Relaxed surfaces of Ag2SnSe2S (Cmc21)

Miller indices refer to the conventional cell with roughly a = 12.8 Å, b = 7.2 Å, c = 6.9 Å. A slab's termination, or an adsorbate's site, needn't be the most stable one. Unless it was free, the lattice is the bulk crystal's, which may come from another functional.

A (100) slab (8 Ag, 4 S, 8 Se and 4 Sn atoms), relaxed in r2SCAN:
24
Lattice="6.8564 0 0 0 7.352 0 0 0 24.9694" pbc="T T F"
Se 6.073 1.397 7.169
Se 2.645 5.954 7.169
Ag 3.693 0.822 8.02
Ag 0.265 6.53 8.02
Sn 6.729 2.461 9.318
S 2.399 2.571 9.339
S 5.828 4.781 9.339
Sn 3.301 4.891 9.318
Ag 3.439 1.17 11.219
Ag 0.011 6.182 11.219
Se 6.057 1.331 11.45
Se 2.629 6.021 11.45
Se 2.629 2.345 13.52
Se 6.057 5.007 13.52
Ag 0.011 2.506 13.75
Ag 3.439 4.846 13.75
S 5.828 1.105 15.631
S 2.399 6.247 15.631
Sn 3.301 1.215 15.652
Sn 6.729 6.137 15.652
Ag 0.265 2.854 16.949
Ag 3.693 4.498 16.949
Se 2.645 2.278 17.8
Se 6.073 5.073 17.8
